Orthorhombic Mg4Hf4SbAs3 from first principles

Mg4Hf4SbAs3 was derived from MgHfSb (I4/mmm; itself a constructed crystal) by replacing 75% of the Sb by As in an ordered pattern.

Our DFT code relaxed the cell in r2SCAN, with our DFT code's soft PAW datasets, plane waves to 500 eV, Gaussian smearing of 0.1 eV. A copy was also relaxed with the hybrid HSE06 (our DFT code) and PBEsol (our DFT code).

Computing times, on virtual CPUs of a shared AMD EPYC server
Method | k-points | One run
r2SCAN (our DFT code) | 6×5×6 | 3.5 min on 1 CPU
PBEsol (our DFT code) | 6×5×6 | 2.1 min on 1 CPU
r2SCAN+rVV10 (VASP) | 6×5×6 | not given
HSE06 (our DFT code) | 6×5×6 | 78 s on 12 CPUs
One run is the wall time to compute the 12-atom cell from scratch, at fixed geometry with those k-points, plus any analysis of its bands, orbitals and charges, which differs between methods.

HSE06 tends to make a metal's bands too wide and its moments too large, so a GGA is often nearer to measurement. The density of states is a broadened average over interpolated bands, and can be 20% or more from the value at the Fermi level itself.

The crystal is orthorhombic (Amm2). Its primitive cell in fractional coordinates:
a, b, c = 5.933, 5.916, 7.709 Å; α, β, γ = 90°, 112.63°, 90°
Mg 0.3306 0.5 0.6613
Mg 0.8303 0 0.6605
Mg 0.1606 0 0.3212
Mg 0.6724 0.5 0.3448
As 0.1402 0.5 0.2803
As 0.6392 0 0.2785
As 0.8639 0.5 0.7278
Sb 0.354 0 0.708
Hf 0.2512 0.7478 0.0044
Hf 0.7532 0.2522 0.0044
Hf 0.7532 0.7478 0.0044
Hf 0.2512 0.2522 0.0044

Formation energy (eV/atom): r2SCAN gives −0.586, HSE06 gives −0.577, PBEsol gives −0.527
Volume per atom (Å³): r2SCAN gives 20.81, HSE06 gives 20.92, PBEsol gives 20.42
Bulk modulus (GPa): r2SCAN gives 83, PBEsol gives 83
Density of states within 0.4 eV of E_F (states/eV per atom): r2SCAN gives 0.39, HSE06 gives 0.35, PBEsol gives 0.41
Shear modulus (GPa): r2SCAN gives 46, PBEsol gives 43
Debye temperature from elasticity (K): r2SCAN gives 295, PBEsol gives 284

It has no band gap in r2SCAN, and the states at the Fermi level are mainly Hf d. It has none in HSE06 either.

At 0 K, PBEsol finds no imaginary vibration at the zone centre. Its r2SCAN energy of mixing from MgHfSb and MgHfAs in the I4/mmm structure is +15 meV/atom.